Relaxed structures from a DFT study of these cases:
- tetrakis(dimethylamido)hafnium adsorbed on a full inhibitor layer of ethanol (bound by EtOH + OH* → C2H5O* + H2O; 3.4 per nm²) on amorphous MoO3 with 4.1 OH per nm² (a model of molybdenum's native oxide)
- the reaction [C2H5O]* + Hf(NMe2)4 → NMe2* + [C2H5O]Hf(NMe2)3 (Hf(NMe2)4 = tetrakis(dimethylamido)hafnium) at a full inhibitor layer of ethanol (bound by EtOH + OH* → C2H5O* + H2O; 3.4 per nm²) on amorphous MoO3 with 4.1 OH per nm² (a model of molybdenum's native oxide)
- the reaction O-H* + Hf(NMe2)4 → O-Hf(NMe2)3* + HNMe2 (Hf(NMe2)4 = tetrakis(dimethylamido)hafnium) at a full inhibitor layer of ethanol (bound by EtOH + OH* → C2H5O* + H2O; 3.4 per nm²) on amorphous MoO3 with 4.1 OH per nm² (a model of molybdenum's native oxide)
- tetrakis(dimethylamido)hafnium adsorbed on a full inhibitor layer of ethanol (bound by EtOH + OH* → C2H5O* + H2O; 3.4 per nm²), less one molecule per cell, on amorphous MoO3 with 4.1 OH per nm² (a model of molybdenum's native oxide)
- the reaction O-H* + Hf(NMe2)4 → O-Hf(NMe2)3* + HNMe2 (Hf(NMe2)4 = tetrakis(dimethylamido)hafnium) at a full inhibitor layer of ethanol (bound by EtOH + OH* → C2H5O* + H2O; 3.4 per nm²), less one molecule per cell, on amorphous MoO3 with 4.1 OH per nm² (a model of molybdenum's native oxide)
- the reaction [C2H5O]* + Hf(NMe2)4 → NMe2* + [C2H5O]Hf(NMe2)3 (Hf(NMe2)4 = tetrakis(dimethylamido)hafnium) at a full inhibitor layer of ethanol (bound by EtOH + OH* → C2H5O* + H2O; 3.4 per nm²), less one molecule per cell, on amorphous MoO3 with 4.1 OH per nm² (a model of molybdenum's native oxide)
- the reaction Hf(NMe2)4 → Hf(NMe2)3* + NMe2* (Hf(NMe2)4 = tetrakis(dimethylamido)hafnium) at a full inhibitor layer of ethanol (bound by EtOH + OH* → C2H5O* + H2O; 3.4 per nm²), less one molecule per cell, on amorphous MoO3 with 4.1 OH per nm² (a model of molybdenum's native oxide)

They can include metastable forms and reference structures, such as a clean host or a free molecule. Learned potentials proposed many of the starting structures, and made any amorphous part.

A slab (C8H22Mo24O75), relaxed in r2SCAN+rVV10 with the first 43 atoms held:
129
Lattice="13 0 0 -6.5 11.2583 0 0 0 27.5" pbc="T T F"
O -2.151 4.494 6
O -0.95 9.185 7.229
O 8.567 1.091 7.396
Mo -2.117 4.834 7.626
O -1.539 6.527 7.747
O 6.435 5.624 7.984
O 9.152 5.327 8.115
O -0.499 4.087 8.322
O 10.257 3.019 8.43
O 5.813 8.746 8.506
O 2.169 2.164 8.592
O 3.189 4.625 8.637
Mo -1.074 8.255 8.609
O 0.763 7.199 8.722
Mo 8.963 1.84 8.828
O 2.924 8.847 8.979
O 7.749 3.328 9.081
Mo 7.602 5.463 9.164
O -2.623 8.65 9.317
O 4.824 2.537 9.488
Mo 2.947 3.269 9.6
O 0.022 9.267 9.84
O 9.829 0.616 9.915
O -0.38 1.605 9.937
O 7.693 7.056 9.885
Mo 1.635 8.255 9.87
Mo -0.291 3.282 9.985
O -5.095 9.765 10.029
O 7.378 1.193 10.089
Mo 6.277 8.704 10.109
O -2.503 11.09 10.23
Mo 6.331 2.698 10.397
O 1.331 3.843 10.587
O 6.424 4.612 10.554
O -1.199 6.78 10.633
O 5.244 7.024 10.683
O 5.21 9.742 10.907
Mo -3.538 9.984 10.949
O 9.081 5.018 10.977
O -1.529 3.874 11.064
O 2.178 7.141 11.236
O 3.85 4.557 11.278
O 2.118 9.838 11.312
O 3.039 2.064 11.47
Mo 9.022 0.252 11.624
O 9.071 2.455 11.694
Mo 4.897 5.769 11.884
O -2.727 8.578 11.967
O 5.967 2.445 12.054
Mo 9.673 4.038 12.282
Mo -1.508 7.234 12.26
O 7.135 8.229 12.328
O -4.079 10.908 12.348
O 10.323 0.199 12.667
O 0.173 7.742 12.732
O 7.542 0.521 12.855
O -2.13 5.742 12.941
Mo 2.744 1.694 13.146
O 0.858 2.022 13.068
O 6.125 5.136 13.074
O 3.911 6.671 13.081
Mo 1.945 7.078 13.216
O 11.06 3.069 13.51
O 4.573 0.737 13.611
O 8.59 4.392 13.61
O 3.329 3.073 13.912
O 1.47 5.601 13.866
Mo 6.289 1.205 13.981
Mo 7.112 8.357 14.058
Mo -0.55 2.252 14.28
O -1.781 8.039 14.386
O 2.187 8.214 14.474
O 6.556 2.899 14.595
O -4.507 9.227 14.609
O 5.66 9.221 14.59
O 7.26 6.688 14.82
Mo 6.797 4.814 14.865
H -2.216 10.742 14.892
O 2.183 0.749 14.966
O 11.969 0.727 14.984
H 2.805 9.555 15.082
O 6.588 0.308 15.368
O 3.305 10.353 15.415
O -0.012 3.236 15.544
O 5.365 4.972 15.713
H -1.202 5.673 15.712
O -2.426 10.368 15.773
Mo -2.133 8.349 16.056
H -2.583 4.695 16.214
O 7.996 4.519 16.278
Mo 4.921 10.235 16.258
Mo -4.336 10.9 16.368
C -1.943 5.532 16.504
O -2.829 6.69 16.552
O 6.938 10.453 16.567
H 4.719 2.336 16.815
O -0.658 8.376 16.854
O 4.793 8.784 17.085
O -3.727 9.081 17.208
H -0.413 1.71 17.414
O 11.2 0.212 17.581
O 2.46 0.629 17.701
H 8.19 7.401 17.714
H -0.612 4.457 17.759
C -1.283 5.313 17.842
C 5.015 2.319 17.869
O 6.435 2.547 17.897
Mo 7.659 3.904 18.045
C 11.837 1.363 18.129
H -0.685 6.18 18.127
H 4.868 1.307 18.249
H 11.059 2.126 18.223
C -4.511 8.341 18.18
H 4.387 4.347 18.256
H 7.591 8.927 18.381
H 3.189 3.097 18.619
H -2.022 5.107 18.616
C 4.25 3.345 18.664
O 9.094 3.306 18.723
O 7.103 5.196 18.987
H -2.803 7.539 19.215
H 0.227 0.271 19.357
C -3.707 8.11 19.433
C -0.548 1.029 19.468
H 4.564 3.342 19.709
H -0.088 1.929 19.882
H -3.424 9.056 19.896
H -4.307 7.536 20.142
H 11.694 0.674 20.166

A slab (C8H22Mo24O75), relaxed in r2SCAN+rVV10 with the first 43 atoms held:
129
Lattice="13 0 0 -6.5 11.2583 0 0 0 27.5" pbc="T T F"
O -2.151 4.494 6
O -0.95 9.185 7.229
O 8.567 1.091 7.396
Mo -2.117 4.834 7.626
O -1.539 6.527 7.747
O 6.435 5.624 7.984
O 9.152 5.327 8.115
O -0.499 4.087 8.322
O 10.257 3.019 8.43
O 5.813 8.746 8.506
O 2.169 2.164 8.592
O 3.189 4.625 8.637
Mo -1.074 8.255 8.609
O 0.763 7.199 8.722
Mo 8.963 1.84 8.828
O 2.924 8.847 8.979
O 7.749 3.328 9.081
Mo 7.602 5.463 9.164
O -2.623 8.65 9.317
O 4.824 2.537 9.488
Mo 2.947 3.269 9.6
O 0.022 9.267 9.84
O 9.829 0.616 9.915
O -0.38 1.605 9.937
O 7.693 7.056 9.885
Mo 1.635 8.255 9.87
Mo -0.291 3.282 9.985
O -5.095 9.765 10.029
O 7.378 1.193 10.089
Mo 6.277 8.704 10.109
O -2.503 11.09 10.23
Mo 6.331 2.698 10.397
O 1.331 3.843 10.587
O 6.424 4.612 10.554
O -1.199 6.78 10.633
O 5.244 7.024 10.683
O 5.21 9.742 10.907
Mo -3.538 9.984 10.949
O 9.081 5.018 10.977
O -1.529 3.874 11.064
O 2.178 7.141 11.236
O 3.85 4.557 11.278
O 2.118 9.838 11.312
O 3.036 2.06 11.462
Mo 9.023 0.252 11.624
O 9.067 2.456 11.697
Mo 4.896 5.769 11.884
O -2.725 8.58 11.968
O 5.966 2.446 12.055
Mo 9.666 4.039 12.288
Mo -1.506 7.237 12.259
O 7.131 8.23 12.342
O -4.08 10.906 12.349
O 10.32 0.2 12.671
O 0.174 7.747 12.732
O 7.538 0.521 12.847
O -2.131 5.749 12.945
Mo 2.736 1.694 13.138
O 0.851 2.017 13.058
O 6.122 5.13 13.074
O 3.913 6.673 13.081
Mo 1.947 7.086 13.217
O 11.056 3.072 13.514
O 4.57 0.738 13.607
O 8.585 4.393 13.615
O 3.32 3.074 13.9
O 1.471 5.613 13.874
Mo 6.286 1.203 13.975
Mo 7.112 8.354 14.073
Mo -0.549 2.258 14.279
O -1.778 8.048 14.389
O 2.193 8.227 14.469
O 6.545 2.893 14.603
O -4.501 9.211 14.631
O 5.667 9.228 14.611
O 7.242 6.682 14.833
Mo 6.768 4.811 14.876
H -2.219 10.758 14.88
O 2.177 0.748 14.954
O 11.967 0.742 15.003
H 2.821 9.559 15.092
O 6.589 0.294 15.354
O 3.318 10.355 15.434
O 0.001 3.25 15.528
O 5.324 4.974 15.693
H -1.233 5.66 15.66
O -2.42 10.388 15.766
Mo -2.116 8.372 16.056
O 7.945 4.513 16.306
H -2.574 4.706 16.3
Mo 4.936 10.247 16.28
Mo -4.326 10.918 16.37
C -1.912 5.549 16.51
O -2.791 6.713 16.574
O 6.949 10.468 16.581
O -0.631 8.424 16.836
O 4.807 8.809 17.125
H 5.012 1.661 17.16
O -3.699 9.109 17.229
H -0.264 1.594 17.528
O 11.208 0.235 17.596
H 11.096 2.27 17.586
O 2.488 0.666 17.683
H -0.483 4.521 17.693
H 8.19 7.429 17.676
C -1.154 5.375 17.802
O 6.81 2.24 17.931
C 11.751 1.493 17.992
H -0.541 6.251 18.018
H -0.251 10.904 17.957
C 5.511 1.654 18.132
Mo 7.736 3.815 18.061
C -4.5 8.35 18.174
H 7.611 8.943 18.39
H -1.835 5.185 18.631
C 5.676 0.251 18.657
O 9.269 3.522 18.729
H 4.945 2.295 18.812
H -1.811 11.06 18.782
O 6.926 4.935 19.034
H -2.802 7.502 19.193
C -3.706 8.066 19.424
C 11.826 1.57 19.496
H 6.18 0.256 19.625
H -0.781 2.547 19.781
H 12.489 0.799 19.888
H 10.837 1.459 19.937
H -3.427 8.992 19.929
H 8.685 7.467 20.105

A slab (C8H22Mo24O75), relaxed in r2SCAN+rVV10 with the first 43 atoms held:
129
Lattice="13 0 0 -6.5 11.2583 0 0 0 27.5" pbc="T T F"
O -2.151 4.494 6
O -0.95 9.185 7.229
O 8.567 1.091 7.396
Mo -2.117 4.834 7.626
O -1.539 6.527 7.747
O 6.435 5.624 7.984
O 9.152 5.327 8.115
O -0.499 4.087 8.322
O 10.257 3.019 8.43
O 5.813 8.746 8.506
O 2.169 2.164 8.592
O 3.189 4.625 8.637
Mo -1.074 8.255 8.609
O 0.763 7.199 8.722
Mo 8.963 1.84 8.828
O 2.924 8.847 8.979
O 7.749 3.328 9.081
Mo 7.602 5.463 9.164
O -2.623 8.65 9.317
O 4.824 2.537 9.488
Mo 2.947 3.269 9.6
O 0.022 9.267 9.84
O 9.829 0.616 9.915
O -0.38 1.605 9.937
O 7.693 7.056 9.885
Mo 1.635 8.255 9.87
Mo -0.291 3.282 9.985
O -5.095 9.765 10.029
O 7.378 1.193 10.089
Mo 6.277 8.704 10.109
O -2.503 11.09 10.23
Mo 6.331 2.698 10.397
O 1.331 3.843 10.587
O 6.424 4.612 10.554
O -1.199 6.78 10.633
O 5.244 7.024 10.683
O 5.21 9.742 10.907
Mo -3.538 9.984 10.949
O 9.081 5.018 10.977
O -1.529 3.874 11.064
O 2.178 7.141 11.236
O 3.85 4.557 11.278
O 2.118 9.838 11.312
O 3.02 2.069 11.46
Mo 9.026 0.252 11.628
O 9.081 2.444 11.681
Mo 4.893 5.771 11.887
O -2.723 8.572 11.976
O 5.996 2.468 12.061
Mo 9.677 4.03 12.274
Mo -1.519 7.218 12.263
O 7.164 8.246 12.319
O -4.088 10.907 12.338
O 10.327 0.189 12.67
O 0.153 7.748 12.751
O 7.558 0.528 12.893
O -2.123 5.703 12.919
Mo 2.74 1.701 13.14
O 0.844 1.962 13.091
O 6.121 5.141 13.083
O 3.904 6.672 13.078
Mo 1.937 7.095 13.216
O 4.588 0.816 13.493
O 11.053 3.045 13.516
O 8.586 4.372 13.598
O 3.277 3.103 13.899
O 1.47 5.624 13.886
Mo 6.26 1.222 13.958
Mo 7.176 8.366 14.05
Mo -0.559 2.234 14.294
O -1.87 7.881 14.418
O 2.204 8.241 14.458
O 6.545 2.898 14.602
O -4.444 9.246 14.587
O 5.725 9.211 14.614
O 7.333 6.686 14.796
Mo 6.831 4.826 14.859
O 2.317 0.722 14.973
O 11.966 0.723 15.035
H 2.88 9.52 15.137
O 6.421 0.296 15.382
O 0.006 3.233 15.533
O 3.383 10.302 15.5
O 5.418 5.005 15.737
H -1.106 5.583 15.792
H -1.487 10.794 15.78
O -2.293 10.25 15.951
Mo -2.083 8.231 16.102
O 8.047 4.505 16.251
Mo 5.02 10.214 16.308
H -2.433 4.588 16.392
Mo -4.22 10.858 16.358
O -5.965 10.471 16.543
C -1.792 5.44 16.632
O -2.692 6.579 16.735
O -0.541 8.296 16.761
H 4.794 2.354 16.866
O 4.934 8.762 17.141
O -3.761 8.944 17.175
H 7.377 8.031 17.29
O 11.303 0.176 17.649
H -0.213 1.579 17.579
H 11.125 2.206 17.6
O 2.587 0.582 17.69
H -0.358 4.412 17.817
C 5.11 2.312 17.915
O 6.53 2.544 17.924
C -1.045 5.252 17.928
C 8.259 8.177 17.92
C 11.797 1.458 18.03
Mo 7.727 3.931 18.034
H 8.703 7.203 18.11
H -0.455 6.138 18.165
H 4.972 1.292 18.277
H 4.469 4.325 18.356
H 3.294 3.054 18.721
C 4.353 3.313 18.747
O 9.179 3.379 18.716
H -1.736 5.044 18.746
O 7.142 5.226 18.952
H -5.581 9.831 19.036
C -5.099 8.869 19.211
C 11.843 1.563 19.534
H -0.805 2.557 19.811
H 4.69 3.293 19.784
H 7.206 8.232 19.762
H -4.211 9.026 19.825
H 12.524 0.821 19.953
H 10.849 1.424 19.957

A slab (C16H46HfMo24N4O75), relaxed in r2SCAN+rVV10 with the first 43 atoms held:
166
Lattice="13 0 0 -6.5 11.2583 0 0 0 30" pbc="T T F"
O -2.151 4.494 6
O -0.95 9.185 7.229
O 8.567 1.091 7.396
Mo -2.117 4.834 7.626
O -1.539 6.527 7.747
O 6.435 5.624 7.984
O 9.152 5.327 8.115
O -0.499 4.087 8.322
O 10.257 3.019 8.43
O 5.813 8.746 8.506
O 2.169 2.164 8.592
O 3.189 4.625 8.637
Mo -1.074 8.255 8.609
O 0.763 7.199 8.722
Mo 8.963 1.84 8.828
O 2.924 8.847 8.979
O 7.749 3.328 9.081
Mo 7.602 5.463 9.164
O -2.623 8.65 9.317
O 4.824 2.537 9.488
Mo 2.947 3.269 9.6
O 0.022 9.267 9.84
O 9.829 0.616 9.915
O -0.38 1.605 9.937
O 7.693 7.056 9.885
Mo 1.635 8.255 9.87
Mo -0.291 3.282 9.985
O -5.095 9.765 10.029
O 7.378 1.193 10.089
Mo 6.277 8.704 10.109
O -2.503 11.09 10.23
Mo 6.331 2.698 10.397
O 1.331 3.843 10.587
O 6.424 4.612 10.554
O -1.199 6.78 10.633
O 5.244 7.024 10.683
O 5.21 9.742 10.908
Mo -3.538 9.984 10.949
O 9.081 5.018 10.977
O -1.529 3.874 11.064
O 2.178 7.141 11.236
O 3.85 4.557 11.278
O 2.118 9.838 11.312
O 3.022 2.066 11.459
Mo 9.017 0.253 11.623
O 9.078 2.461 11.69
Mo 4.892 5.771 11.885
O -2.701 8.594 11.994
O 5.982 2.459 12.057
Mo 9.667 4.039 12.289
Mo -1.498 7.245 12.255
O 7.239 8.232 12.342
O -4.101 10.897 12.338
O 10.309 0.206 12.68
O 0.183 7.765 12.721
O 7.528 0.529 12.828
O -2.148 5.77 12.95
Mo 2.743 1.702 13.14
O 0.833 1.98 13.058
O 6.119 5.125 13.051
O 3.906 6.678 13.092
Mo 1.958 7.114 13.209
O 4.548 0.796 13.528
O 11.06 3.084 13.52
O 8.579 4.368 13.63
Mo 6.246 1.178 13.95
O 3.256 3.112 13.9
O 1.463 5.657 13.894
Mo 7.244 8.314 14.076
Mo -0.54 2.267 14.281
O -1.66 8.073 14.462
O 2.198 8.278 14.45
O 6.507 2.841 14.628
O 5.804 9.211 14.61
O -4.324 9.091 14.687
O 7.292 6.647 14.804
O 2.234 0.734 14.943
Mo 6.748 4.775 14.856
H 2.961 9.543 15.048
O 11.98 0.772 15.052
O 6.541 0.202 15.3
O 0.048 3.283 15.501
H -1.38 5.859 15.549
O 3.462 10.306 15.45
O 5.294 5.025 15.646
H 10.144 4.903 15.665
O -2.393 10.305 15.979
Mo -2.204 8.444 16.055
C -2.234 5.627 16.194
H 2.758 6.327 16.331
H 1.016 6.643 16.344
Mo 5.099 10.201 16.291
O 7.851 4.461 16.403
O -3.063 6.802 16.389
Mo -4.194 10.923 16.37
O -5.961 10.46 16.54
C 1.851 6.285 16.946
H 0.087 10.545 16.95
O -0.792 8.291 17.12
O 4.923 8.761 17.139
H 1.665 5.228 17.187
H 10.962 2.141 17.301
H 3.98 2.587 17.287
H 7.393 8.025 17.271
O -3.807 9.059 17.349
H -1.075 4.278 17.355
H 7.619 1.256 17.481
H -0.345 1.668 17.517
C -1.76 5.108 17.531
H 2.33 11.224 17.473
O 11.283 0.155 17.652
O 2.55 0.696 17.685
H 4.184 4.293 17.701
C 11.638 1.512 17.892
N 0.371 10.593 17.931
C 7.946 0.342 17.983
C 4.361 3.273 18.046
C 8.19 8.254 17.985
O 5.782 3.041 18.128
Mo 7.209 4.222 18.148
H -2.594 4.759 18.143
H -1.216 5.881 18.078
N 2.011 7.076 18.155
H 5.293 0.716 18.266
H 4.074 6.673 18.343
H 8.656 7.309 18.256
H -1.607 10.304 18.649
Hf 0.636 8.463 18.743
C -0.812 11.052 18.689
O 6.698 5.701 18.808
C 3.148 6.62 18.928
H 8.184 0.57 19.02
H 7.137 9.883 18.954
O 8.444 3.57 19.119
H 2.999 5.575 19.23
C 7.632 8.946 19.209
H 3.423 9.512 19.174
H 2.647 3.156 19.312
H -2.444 8.358 19.344
C 11.531 1.824 19.365
C 3.726 3.013 19.39
H -1.15 2.854 19.536
H 10.502 1.733 19.712
H 3.9 1.986 19.711
H 6.901 8.283 19.676
H -0.522 11.231 19.727
H 3.275 7.212 19.832
H 12.172 1.159 19.946
H -4.578 9.158 19.932
H -2.636 6.715 19.961
N -0.659 7.444 19.959
H 4.122 3.698 20.143
C -2.079 7.655 20.092
C 3.037 9.719 20.177
N 1.66 9.282 20.324
H 3.147 10.797 20.356
H -0.637 5.48 20.713
H 0.913 6.341 20.812
C -0.169 6.458 20.898
H 3.696 9.207 20.895
H -2.338 8.044 21.089
C 1.159 9.602 21.642
H 0.122 9.281 21.749
H 1.209 10.683 21.844
H -0.402 6.74 21.935
H 1.751 9.107 22.427

A slab (C14H39HfMo24N3O75), relaxed in r2SCAN+rVV10 with the first 43 atoms held:
156
Lattice="13 0 0 -6.5 11.2583 0 0 0 30" pbc="T T F"
O -2.151 4.494 6
O -0.95 9.185 7.229
O 8.567 1.091 7.396
Mo -2.117 4.834 7.626
O -1.539 6.527 7.747
O 6.435 5.624 7.984
O 9.152 5.327 8.115
O -0.499 4.087 8.322
O 10.257 3.019 8.43
O 5.813 8.746 8.506
O 2.169 2.164 8.592
O 3.189 4.625 8.637
Mo -1.074 8.255 8.609
O 0.763 7.199 8.722
Mo 8.963 1.84 8.828
O 2.924 8.847 8.979
O 7.749 3.328 9.081
Mo 7.602 5.463 9.164
O -2.623 8.65 9.317
O 4.824 2.537 9.488
Mo 2.947 3.269 9.6
O 0.022 9.267 9.84
O 9.829 0.616 9.915
O -0.38 1.605 9.937
O 7.693 7.056 9.885
Mo 1.635 8.255 9.87
Mo -0.291 3.282 9.985
O -5.095 9.765 10.029
O 7.378 1.193 10.089
Mo 6.277 8.704 10.109
O -2.503 11.09 10.23
Mo 6.331 2.698 10.397
O 1.331 3.843 10.587
O 6.424 4.612 10.554
O -1.199 6.78 10.633
O 5.244 7.024 10.683
O 5.21 9.742 10.908
Mo -3.538 9.984 10.949
O 9.081 5.018 10.977
O -1.529 3.874 11.064
O 2.178 7.141 11.236
O 3.85 4.557 11.278
O 2.118 9.838 11.312
O 3.027 2.07 11.463
Mo 9.007 0.254 11.622
O 9.065 2.46 11.688
Mo 4.895 5.767 11.885
O -2.731 8.571 11.968
O 5.981 2.462 12.055
Mo 9.674 4.032 12.278
Mo -1.503 7.247 12.253
O 7.201 8.224 12.347
O -4.092 10.897 12.341
O 10.301 0.213 12.675
O 0.183 7.757 12.731
O 7.516 0.507 12.837
O 0.824 1.977 13.025
O -2.14 5.772 12.952
Mo 2.737 1.701 13.144
O 6.106 5.122 13.081
O 3.89 6.661 13.089
Mo 1.928 7.028 13.21
O 11.054 3.071 13.507
O 4.549 0.813 13.558
O 8.591 4.382 13.613
O 1.408 5.51 13.712
O 3.238 3.115 13.908
Mo 6.255 1.169 13.975
Mo 7.207 8.316 14.08
Mo -0.548 2.236 14.254
O -1.722 8.164 14.369
O 6.567 2.855 14.609
O 2.118 8.048 14.591
O 5.754 9.174 14.622
O -4.382 9.135 14.669
O 7.292 6.642 14.811
O 2.179 0.736 14.922
Mo 6.804 4.764 14.858
O 11.962 0.733 15.005
H 2.929 9.434 15.091
O 6.545 0.236 15.345
O 3.408 10.231 15.435
O 0.04 3.239 15.484
H -1.231 5.958 15.527
O 5.378 4.935 15.722
H -2.697 4.995 15.695
O -2.408 10.38 15.914
H 2.714 5.373 16.046
Mo -2.121 8.56 15.995
C -2.062 5.724 16.202
O 8.003 4.488 16.306
H 1.025 5.784 16.318
Mo 5.042 10.197 16.291
O -2.884 6.894 16.429
Mo -4.249 10.931 16.357
O -5.994 10.438 16.539
C 1.963 5.534 16.827
O -0.561 8.441 16.869
O 4.908 8.786 17.187
H 4.489 2.865 17.304
H 1.806 4.576 17.346
H 7.5 7.994 17.338
O -3.737 9.094 17.311
H -0.329 1.67 17.43
H 10.982 2.214 17.411
H -0.884 4.383 17.37
C -1.557 5.225 17.535
H 0.754 11.009 17.543
O 11.254 0.202 17.596
H 4.916 1.173 17.636
O 2.467 0.723 17.659
H 4.428 6.157 17.699
N 2.364 6.582 17.749
H 8.825 0.439 17.944
C 11.688 1.527 17.889
O 6.432 2.484 17.893
C 5.027 2.2 17.988
Hf 1.094 8.093 18.036
C -4.674 8.257 18.008
Mo 7.551 3.931 18.052
H -1.004 6.009 18.059
H -2.379 4.903 18.174
H -4.156 7.335 18.269
C 1.504 11.082 18.335
C 3.61 6.271 18.417
N 1.963 9.77 18.744
O 8.949 3.436 18.882
O 6.822 5.202 18.906
H 3.523 5.331 18.981
H 7.261 9.858 19.006
H 3.897 7.064 19.109
H 7.56 0.369 19.181
C 7.817 8.953 19.25
C 11.732 1.739 19.382
C 4.559 2.362 19.414
H 3.491 2.149 19.467
H -0.948 2.762 19.586
H 3.857 10.24 19.554
N 0.184 7.417 19.711
H -0.927 9.209 19.699
H -0.559 1.052 19.847
H 10.745 1.601 19.823
H 4.735 3.381 19.763
H 7.15 8.272 19.783
C 2.894 9.805 19.85
H -4.355 9.218 19.91
H 1.093 5.557 19.989
H 5.087 1.669 20.072
H -1.834 7.785 20.23
H 3.081 8.798 20.23
C -0.848 8.273 20.263
C 0.329 6.185 20.449
H -0.615 5.618 20.471
H 2.494 10.406 20.68
H -0.641 8.537 21.31
H 0.615 6.374 21.494

A slab (C8H22Mo24O75), relaxed in r2SCAN+rVV10 with the first 43 atoms held:
129
Lattice="13 0 0 -6.5 11.2583 0 0 0 27.5" pbc="T T F"
O -2.151 4.494 6
O -0.95 9.185 7.229
O 8.567 1.091 7.396
Mo -2.117 4.834 7.626
O -1.539 6.527 7.747
O 6.435 5.624 7.984
O 9.152 5.327 8.115
O -0.499 4.087 8.322
O 10.257 3.019 8.43
O 5.813 8.746 8.506
O 2.169 2.164 8.592
O 3.189 4.625 8.637
Mo -1.074 8.255 8.609
O 0.763 7.199 8.722
Mo 8.963 1.84 8.828
O 2.924 8.847 8.979
O 7.749 3.328 9.081
Mo 7.602 5.463 9.164
O -2.623 8.65 9.317
O 4.824 2.537 9.488
Mo 2.947 3.269 9.6
O 0.022 9.267 9.84
O 9.829 0.616 9.915
O -0.38 1.605 9.937
O 7.693 7.056 9.885
Mo 1.635 8.255 9.87
Mo -0.291 3.282 9.985
O -5.095 9.765 10.029
O 7.378 1.193 10.089
Mo 6.277 8.704 10.109
O -2.503 11.09 10.23
Mo 6.331 2.698 10.397
O 1.331 3.843 10.587
O 6.424 4.612 10.554
O -1.199 6.78 10.633
O 5.244 7.024 10.683
O 5.21 9.742 10.907
Mo -3.538 9.984 10.949
O 9.081 5.018 10.977
O -1.529 3.874 11.064
O 2.178 7.141 11.236
O 3.85 4.557 11.278
O 2.118 9.838 11.312
O 3.02 2.074 11.467
Mo 9.026 0.253 11.631
O 9.083 2.446 11.679
Mo 4.895 5.77 11.884
O -2.723 8.57 11.979
O 6.004 2.476 12.064
Mo 9.675 4.031 12.276
Mo -1.518 7.215 12.263
O 7.159 8.242 12.311
O -4.086 10.908 12.338
O 10.328 0.188 12.669
O 0.156 7.747 12.745
O 7.563 0.54 12.899
O -2.122 5.698 12.916
Mo 2.746 1.704 13.148
O 0.842 1.942 13.099
O 6.138 5.145 13.07
O 3.906 6.665 13.079
Mo 1.934 7.087 13.214
O 4.59 0.838 13.493
O 11.055 3.036 13.513
O 8.586 4.368 13.606
O 3.258 3.117 13.902
O 1.464 5.613 13.875
Mo 6.265 1.236 13.967
Mo 7.179 8.382 14.039
Mo -0.563 2.219 14.295
O -1.85 7.86 14.412
O 2.202 8.225 14.464
O 6.532 2.906 14.63
O 5.728 9.221 14.6
O -4.445 9.277 14.552
O 7.361 6.701 14.8
Mo 6.823 4.866 14.856
O 2.334 0.73 14.998
O 11.966 0.708 15.042
H 2.879 9.492 15.14
O 6.404 0.286 15.376
O 0.005 3.221 15.531
O 3.381 10.273 15.511
O 5.38 5.06 15.673
H -1.085 5.554 15.803
H -1.481 10.76 15.755
O -2.285 10.211 15.925
Mo -2.058 8.2 16.098
O 7.982 4.504 16.285
Mo 5.016 10.21 16.31
H -2.418 4.561 16.38
Mo -4.208 10.829 16.351
C -1.782 5.415 16.634
O -5.955 10.469 16.556
O -2.681 6.551 16.722
O -0.52 8.262 16.771
H 5.084 2.308 16.856
O 8.59 1.745 16.954
O 4.971 8.741 17.119
O -3.76 8.891 17.126
H -0.551 1.813 17.374
H 8.194 7.144 17.477
Mo 8.034 3.186 17.643
O 11.292 0.148 17.665
O 2.639 0.501 17.713
H -0.364 4.382 17.834
H 4.082 4.371 17.849
C 5.073 2.466 17.939
C -1.053 5.221 17.939
H 3.01 2.972 18.03
C -4.646 8.108 17.964
H 7.403 8.638 18.008
C 11.818 1.377 18.153
H -0.465 6.107 18.185
H 10.959 2.035 18.314
O 6.335 3.042 18.338
C 3.962 3.405 18.339
H 4.989 1.496 18.432
H -1.755 5.011 18.746
O 9.11 3.643 18.872
H 0.448 0.498 19.252
H -3.099 7.398 19.281
C -4.044 7.94 19.337
C -0.412 1.145 19.432
H 3.95 3.548 19.419
H -0.046 2.103 19.805
H -3.872 8.91 19.807
H 8.273 7.366 19.967
H 11.95 0.697 20.193
